Relaxed structures: AgRhGeS4

One point defect at a time was put into AgRhGeS4: Ge vacancy; S-on-Ge antisite; Rh vacancy. The perfect cell has 28 atoms. Its lattice was held, and the atoms relaxed.

AgRhGeS4 (Imma), relaxed in vdW-DF3-opt2 (Quantum ESPRESSO):
{"group": "Imma", "cell": {"a": 7.211, "b": 7.279, "c": 10.062}, "sites": [["Ag", "4e", 0, 0.25, 0.3821], ["Ge", "4d", 0.25, 0.25, 0.75], ["Rh", "4a", 0, 0, 0], ["S", "8h", 0, 0.0202, 0.7647], ["S", "8i", 0.2129, 0.25, 0.9882]]}

AgRhGeS4 (Imma), relaxed in r2SCAN+rVV10 (our DFT code):
{"group": "Imma", "cell": {"a": 7.177, "b": 7.244, "c": 10.007}, "sites": [["Ag", "4e", 0, 0.25, 0.3823], ["Ge", "4d", 0.25, 0.25, 0.75], ["Rh", "4a", 0, 0, 0], ["S", "8h", 0, 0.0215, 0.7638], ["S", "8i", 0.2141, 0.25, 0.9871]]}

A neutral Ge vacancy in AgRhGeS4 (Imma), 28-atom cell, spin-polarized, relaxed in r2SCAN (our DFT code):
{"group": "P2/m", "cell": {"a": 7.197, "b": 7.27, "c": 10.065, "beta": 90.0}, "sites": [["Ag", "2m", 0.2475, 0, 0.8851], ["Ag", "2n", 0.2574, 0.5, 0.6342], ["Ge", "1b", 0, 0.5, 0], ["Ge", "1c", 0, 0, 0.5], ["Ge", "1g", 0.5, 0, 0.5], ["Rh", "4o", 0.2478, 0.253, 0.2513], ["S", "2m", 0.0317, 0, 0.2629], ["S", "2m", 0.4661, 0, 0.2618], ["S", "2n", 0.0323, 0.5, 0.2394], ["S", "2n", 0.4499, 0.5, 0.2544], ["S", "4o", 0.2478, 0.2787, 0.0191], ["S", "4o", 0.2487, 0.2265, 0.4879]]}

A neutral Ge vacancy in AgRhGeS4 (Imma), 28-atom cell, spin-polarized, relaxed in PBEsol (our DFT code) (doubtful):
{"group": "P2/m", "cell": {"a": 7.132, "b": 7.222, "c": 9.97, "beta": 90.0}, "sites": [["Ag", "2m", 0.2449, 0, 0.8828], ["Ag", "2n", 0.2565, 0.5, 0.6322], ["Ge", "1b", 0, 0.5, 0], ["Ge", "1c", 0, 0, 0.5], ["Ge", "1g", 0.5, 0, 0.5], ["Rh", "4o", 0.252, 0.2532, 0.251], ["S", "2m", 0.0351, 0, 0.2614], ["S", "2m", 0.4674, 0, 0.2601], ["S", "2n", 0.0378, 0.5, 0.2416], ["S", "2n", 0.4591, 0.5, 0.2447], ["S", "4o", 0.2497, 0.2283, 0.4871], ["S", "4o", 0.2508, 0.2755, 0.019]]}

A neutral Ge vacancy in AgRhGeS4 (Imma), 28-atom cell, spin-polarized, relaxed in r2SCAN+rVV10 (our DFT code):
{"group": "P2/m", "cell": {"a": 7.177, "b": 7.244, "c": 10.007, "beta": 90.0}, "sites": [["Ag", "2m", 0.2458, 0, 0.8841], ["Ag", "2n", 0.2557, 0.5, 0.6344], ["Ge", "1b", 0, 0.5, 0], ["Ge", "1c", 0, 0, 0.5], ["Ge", "1g", 0.5, 0, 0.5], ["Rh", "4o", 0.2497, 0.2531, 0.2507], ["S", "2m", 0.0329, 0, 0.2623], ["S", "2m", 0.4678, 0, 0.2612], ["S", "2n", 0.034, 0.5, 0.2398], ["S", "2n", 0.453, 0.5, 0.2527], ["S", "4o", 0.249, 0.2269, 0.4883], ["S", "4o", 0.2497, 0.2788, 0.0173]]}

A neutral S-on-Ge antisite in AgRhGeS4 (Imma), 28-atom cell, relaxed in r2SCAN (our DFT code):
{"group": "P2/m", "cell": {"a": 7.197, "b": 7.27, "c": 10.065, "beta": 90.0}, "sites": [["Ag", "2m", 0.251, 0, 0.8689], ["Ag", "2n", 0.2512, 0.5, 0.6305], ["Ge", "1b", 0, 0.5, 0], ["Ge", "1c", 0, 0, 0.5], ["Ge", "1g", 0.5, 0, 0.5], ["Rh", "4o", 0.2479, 0.2496, 0.2513], ["S", "1e", 0.5, 0.5, 0], ["S", "2m", 0.0345, 0, 0.2631], ["S", "2m", 0.4625, 0, 0.2636], ["S", "2n", 0.0344, 0.5, 0.2373], ["S", "2n", 0.4617, 0.5, 0.2412], ["S", "4o", 0.2481, 0.2714, 0.0157], ["S", "4o", 0.2494, 0.2278, 0.4856]]}

A neutral S-on-Ge antisite in AgRhGeS4 (Imma), 28-atom cell, relaxed in PBEsol (our DFT code):
{"group": "P2/m", "cell": {"a": 7.132, "b": 7.222, "c": 9.97, "beta": 90.0}, "sites": [["Ag", "2m", 0.2496, 0, 0.8694], ["Ag", "2n", 0.25, 0.5, 0.63], ["Ge", "1b", 0, 0.5, 0], ["Ge", "1c", 0, 0, 0.5], ["Ge", "1g", 0.5, 0, 0.5], ["Rh", "4o", 0.2491, 0.2496, 0.2507], ["S", "1e", 0.5, 0.5, 0], ["S", "2m", 0.0367, 0, 0.261], ["S", "2m", 0.4626, 0, 0.2618], ["S", "2n", 0.0366, 0.5, 0.2387], ["S", "2n", 0.463, 0.5, 0.2411], ["S", "4o", 0.2498, 0.2296, 0.4851], ["S", "4o", 0.2502, 0.2705, 0.0152]]}

A neutral S-on-Ge antisite in AgRhGeS4 (Imma), 28-atom cell, relaxed in vdW-DF3-opt2 (Quantum ESPRESSO):
{"group": "P2/m", "cell": {"a": 7.211, "b": 7.279, "c": 10.062, "beta": 90.0}, "sites": [["Ag", "2m", 0.2504, 0, 0.8679], ["Ag", "2n", 0.2501, 0.5, 0.631], ["Ge", "1b", 0, 0.5, 0], ["Ge", "1c", 0, 0, 0.5], ["Ge", "1g", 0.5, 0, 0.5], ["Rh", "4o", 0.2486, 0.2496, 0.251], ["S", "1e", 0.5, 0.5, 0], ["S", "2m", 0.0363, 0, 0.2613], ["S", "2m", 0.462, 0, 0.2621], ["S", "2n", 0.0363, 0.5, 0.2387], ["S", "2n", 0.4623, 0.5, 0.2417], ["S", "4o", 0.2495, 0.27, 0.0153], ["S", "4o", 0.2497, 0.2295, 0.4854]]}

A neutral S-on-Ge antisite in AgRhGeS4 (Imma), 28-atom cell, relaxed in r2SCAN+rVV10 (our DFT code):
{"group": "P2/m", "cell": {"a": 7.177, "b": 7.244, "c": 10.007, "beta": 90.0}, "sites": [["Ag", "2m", 0.2508, 0, 0.8682], ["Ag", "2n", 0.2507, 0.5, 0.6308], ["Ge", "1b", 0, 0.5, 0], ["Ge", "1c", 0, 0, 0.5], ["Ge", "1g", 0.5, 0, 0.5], ["Rh", "4o", 0.2482, 0.2496, 0.2511], ["S", "1e", 0.5, 0.5, 0], ["S", "2m", 0.0345, 0, 0.2626], ["S", "2m", 0.463, 0, 0.2632], ["S", "2n", 0.0345, 0.5, 0.2376], ["S", "2n", 0.4625, 0.5, 0.2415], ["S", "4o", 0.2483, 0.2711, 0.0147], ["S", "4o", 0.2495, 0.228, 0.4863]]}

A neutral Rh vacancy in AgRhGeS4 (Imma), 28-atom cell, spin-polarized, relaxed in r2SCAN (our DFT code):
{"group": "P2/m", "cell": {"a": 7.27, "b": 7.197, "c": 10.065, "beta": 90.0}, "sites": [["Ag", "2m", 0.2374, 0, 0.383], ["Ag", "2n", 0.255, 0.5, 0.1173], ["Ge", "4o", 0.2509, 0.245, 0.7511], ["Rh", "1d", 0.5, 0, 0], ["Rh", "1f", 0, 0.5, 0.5], ["Rh", "1h", 0.5, 0.5, 0.5], ["S", "2m", 0.0334, 0, 0.7602], ["S", "2m", 0.4848, 0, 0.7631], ["S", "2n", 0.0217, 0.5, 0.7356], ["S", "2n", 0.4813, 0.5, 0.7311], ["S", "4o", 0.2504, 0.2871, 0.513], ["S", "4o", 0.2645, 0.2241, 0.9816]]}

A neutral Rh vacancy in AgRhGeS4 (Imma), 28-atom cell, spin-polarized, relaxed in PBEsol (our DFT code) (doubtful):
{"group": "P2/m", "cell": {"a": 7.222, "b": 7.132, "c": 9.97, "beta": 90.0}, "sites": [["Ag", "2m", 0.2417, 0, 0.3832], ["Ag", "2n", 0.2618, 0.5, 0.1168], ["Ge", "4o", 0.2461, 0.2446, 0.7529], ["Rh", "1d", 0.5, 0, 0], ["Rh", "1f", 0, 0.5, 0.5], ["Rh", "1h", 0.5, 0.5, 0.5], ["S", "2m", 0.0254, 0, 0.7619], ["S", "2m", 0.4828, 0, 0.7633], ["S", "2n", 0.0164, 0.5, 0.7358], ["S", "2n", 0.4803, 0.5, 0.7316], ["S", "4o", 0.2501, 0.2879, 0.5125], ["S", "4o", 0.2601, 0.2207, 0.9853]]}

A neutral Rh vacancy in AgRhGeS4 (Imma), 28-atom cell, spin-polarized, relaxed in r2SCAN+rVV10 (our DFT code):
{"group": "P2/m", "cell": {"a": 7.244, "b": 7.177, "c": 10.007, "beta": 90.0}, "sites": [["Ag", "2m", 0.2381, 0, 0.3832], ["Ag", "2n", 0.2555, 0.5, 0.1171], ["Ge", "4o", 0.2497, 0.245, 0.7517], ["Rh", "1d", 0.5, 0, 0], ["Rh", "1f", 0, 0.5, 0.5], ["Rh", "1h", 0.5, 0.5, 0.5], ["S", "2m", 0.0308, 0, 0.7619], ["S", "2m", 0.4839, 0, 0.7623], ["S", "2n", 0.0208, 0.5, 0.7364], ["S", "2n", 0.4806, 0.5, 0.7321], ["S", "4o", 0.2502, 0.2867, 0.5128], ["S", "4o", 0.2628, 0.2233, 0.9829]]}
